Relaxed crystal structures

Gd12CuIn3O24 (R-3), relaxed in r2SCAN:
{"group": "R-3", "cell": {"a": 9.677, "c": 21.826}, "sites": [["Cu", "3a", 0, 0, 0], ["In", "3b", 0, 0, 0.5], ["In", "6c", 0, 0, 0.2488], ["Gd", "18f", 0.9588, 0.7361, 0.0992], ["Gd", "18f", 0.9598, 0.7325, 0.602], ["O", "18f", 0.9708, 0.8117, 0.4383], ["O", "18f", 0.9728, 0.8185, 0.9443], ["O", "18f", 0.9703, 0.7863, 0.2009], ["O", "18f", 0.9703, 0.7887, 0.7016]]}

PbGd12In3O24 (R-3), relaxed in r2SCAN:
{"group": "R-3", "cell": {"a": 9.735, "c": 22.363}, "sites": [["Pb", "3a", 0, 0, 0], ["In", "3b", 0, 0, 0.5], ["In", "6c", 0, 0, 0.2479], ["Gd", "18f", 0.9619, 0.739, 0.3527], ["Gd", "18f", 0.9592, 0.7303, 0.852], ["O", "18f", 0.9724, 0.8147, 0.1863], ["O", "18f", 0.9709, 0.8136, 0.6907], ["O", "18f", 0.9734, 0.7902, 0.4517], ["O", "18f", 0.9703, 0.7721, 0.9512]]}
